Relaxed surfaces of ZnS2H2 (Fdd2)

Miller indices refer to the conventional cell with roughly a = 8.1 Å, b = 8.0 Å, c = 10.7 Å. A slab's termination, or an adsorbate's site, needn't be the most stable one. Unless it was free, the lattice is the bulk crystal's, which may come from another functional.

A (010) slab (12 H, 12 S and 6 Zn atoms), relaxed in r2SCAN:
30
Lattice="6.5819 0 0 -1.685 6.3625 0 0 0 24.9477" pbc="T T F"
S 3.377 2.452 7.238
S -0.692 5.405 7.502
H 3.599 1.186 7.628
Zn 5.282 3.247 7.978
H 0.565 5.329 7.987
H 1.349 2.474 8.641
S 0.231 2.324 9.413
Zn -1.589 6.359 9.44
S 2.731 5.727 9.505
H 2.93 4.438 9.85
H -0.251 4.426 11.058
S -0.54 5.688 11.438
Zn 3.369 0.054 11.484
S 3.511 2.389 11.509
H 4.771 2.422 11.998
H 3.928 5.603 12.95
S 2.668 5.57 13.439
S 0.302 2.506 13.509
Zn 2.527 3.235 13.464
H 0.592 1.245 13.889
H 3.773 1.256 15.098
S 3.573 2.546 15.443
Zn -0.747 3.177 15.508
S -0.611 5.505 15.534
H 0.506 5.656 16.306
Zn 6.125 0.065 16.97
H 1.407 2.147 16.96
H 2.757 4.367 17.32
S 0.15 2.224 17.446
S 2.534 5.634 17.71

A (110) slab (16 H, 16 S and 8 Zn atoms), relaxed in r2SCAN:
40
Lattice="5.6799 0 0 0 10.4318 0 0 0 25.6663" pbc="T T F"
S 4.273 1.166 6.95
H 2.444 10.135 7.037
S 1.511 9.128 7.192
H 3.923 2.096 7.854
Zn 5.632 0.068 8.34
Zn 2.534 8.291 8.982
H 1.779 2.123 9.166
H 5.066 4.815 9.69
S 1.281 1.186 9.991
S 1.486 6.506 10.007
S 4.435 9.073 9.954
S 4.185 3.861 10.052
H 3.745 10.14 10.411
H 1.068 7.308 11.01
Zn 0.004 2.59 11.334
Zn 2.874 5.208 11.42
H 4.431 7.487 12.004
S 1.446 3.859 12.688
H 2.284 10.051 12.672
S 4.362 1.281 12.78
S 4.166 6.497 12.886
H 0.564 4.835 12.994
S 1.402 9.075 12.979
H 4.097 2.271 13.663
Zn 5.654 10.423 14.246
Zn 2.844 7.805 14.332
H 1.78 2.092 14.656
H 4.783 4.924 15.255
S 4.343 9.077 15.614
S 1.362 1.29 15.659
S 4.093 3.857 15.712
S 1.567 6.402 15.675
H 3.462 10.031 15.976
H 1.069 7.339 16.5
Zn 0.314 3.075 16.684
Zn 2.896 5.284 17.326
H 4.605 7.312 17.812
S 1.337 3.912 18.475
H 0.404 4.919 18.629
S 4.255 6.382 18.716

A (131) slab (20 H, 20 S and 10 Zn atoms), relaxed in r2SCAN with the first 17 atoms held:
50
Lattice="6.5819 0 0 -0.7634 10.3552 0 0 0 25.9849" pbc="T T F"
H 0.629 4.843 10.806
S 5.091 1.386 10.962
Zn 5.815 7.235 11.291
S 3.587 7.908 11.528
H 3.86 9.229 11.608
Zn 4.973 3.523 11.908
S 2.745 4.163 12.224
S 1.801 0.573 12.892
H 1.471 7.369 13.005
H 3.017 5.144 13.112
H 3.077 0.352 13.275
S 0.195 7.25 13.431
Zn 1.682 2.743 13.759
S 6.036 3.417 13.997
H -0.273 4.738 14.077
Zn 0.076 9.387 14.377
S 4.43 10.027 14.693
H 1.637 6.531 7.122
S 5.48 3.031 7.32
H 4.587 4.036 7.41
S 3.412 9.652 7.951
S 2.208 5.902 8.162
H 4.7 9.388 8.253
Zn 0.675 4.093 8.435
Zn 4.256 1.534 8.777
S 1.96 2.182 9.037
Zn 2.476 8.061 9.451
S 0.243 8.664 9.737
H 2.115 2.502 10.333
S 5.955 5.03 10.36
H 6.387 1.428 10.591
H 0.48 9.651 10.63
S 3.457 6.4 15.16
H 4.743 6.151 15.49
H 3.861 2.663 15.616
H 5.459 0.603 15.654
S 2.546 2.753 15.902
Zn 3.45 8.534 16.272
S 1.162 9.148 16.399
H 2.165 0.097 16.636
Zn 2.555 4.953 16.786
S 0.292 5.535 16.928
H 0.567 1.935 17.449
S 5.857 1.821 17.8
H 0.296 6.503 17.861
Zn 5.526 3.982 17.965
H 5.536 8.696 18.018
S 4.261 8.439 18.363
H 4.058 6.267 18.669
S 3.661 4.94 18.811
